Relaxed crystal structures

Sr2ZnP2 (Pmmn), relaxed in r2SCAN+rVV10:
{"group": "Pmmn", "origin": 2, "cell": {"a": 4.17, "b": 7.866, "c": 7.602}, "sites": [["Sr", "4e", 0.25, 0.0106, 0.7217], ["Zn", "2a", 0.25, 0.25, 0.0888], ["P", "2a", 0.25, 0.25, 0.3955], ["P", "2b", 0.25, 0.75, 0.0703]]}

Ca2BeP2 (Pmmn), relaxed in r2SCAN:
{"group": "Pmmn", "origin": 2, "cell": {"a": 3.879, "b": 7.451, "c": 7.085}, "sites": [["Ca", "4e", 0.25, 0.0106, 0.7259], ["Be", "2a", 0.25, 0.25, 0.0952], ["P", "2a", 0.25, 0.25, 0.3919], ["P", "2b", 0.25, 0.75, 0.0602]]}

Ca2MgP2 (Pmmn), relaxed in r2SCAN:
{"group": "Pmmn", "origin": 2, "cell": {"a": 4.168, "b": 7.211, "c": 7.76}, "sites": [["Ca", "4e", 0.25, 0.0113, 0.6985], ["Mg", "2a", 0.25, 0.25, 0.0709], ["P", "2a", 0.25, 0.25, 0.3929], ["P", "2b", 0.25, 0.75, 0.1056]]}

Ca2BeP2 (Ibam), relaxed in r2SCAN+rVV10:
{"group": "Ibam", "cell": {"a": 11.652, "b": 5.977, "c": 5.729}, "sites": [["Ca", "8j", 0.3602, 0.1956, 0], ["Be", "4a", 0, 0, 0.25], ["P", "8j", 0.1089, 0.2031, 0]]}

Th2P2Te (P-3m1), relaxed in r2SCAN+rVV10:
{"group": "P-3m1", "cell": {"a": 4.691, "c": 7.664}, "sites": [["Te", "1a", 0, 0, 0], ["Th", "2d", "1/3", "2/3", 0.2728], ["P", "2d", "1/3", "2/3", 0.6407]]}

Ca2BeP2 (Pnma), relaxed in r2SCAN+rVV10:
{"group": "Pnma", "cell": {"a": 6.754, "b": 7.449, "c": 8.135}, "sites": [["Ca", "8d", 0.7287, -0.0137, 0.3758], ["Be", "4c", 0.0649, 0.25, 0.3717], ["P", "4c", 0.3914, 0.25, 0.3537], ["P", "4c", 0.928, 0.25, 0.6019]]}

Ca2BeP2 (Pbcm), relaxed in r2SCAN+rVV10:
{"group": "Pbcm", "cell": {"a": 8.035, "b": 6.851, "c": 7.472}, "sites": [["Ca", "4c", 0.1454, 0.25, 0], ["Ca", "4c", 0.6048, 0.25, 0], ["Be", "4d", 0.8814, 0.0833, 0.25], ["P", "4d", 0.8912, 0.4016, 0.25], ["P", "4d", 0.6442, 0.9424, 0.25]]}
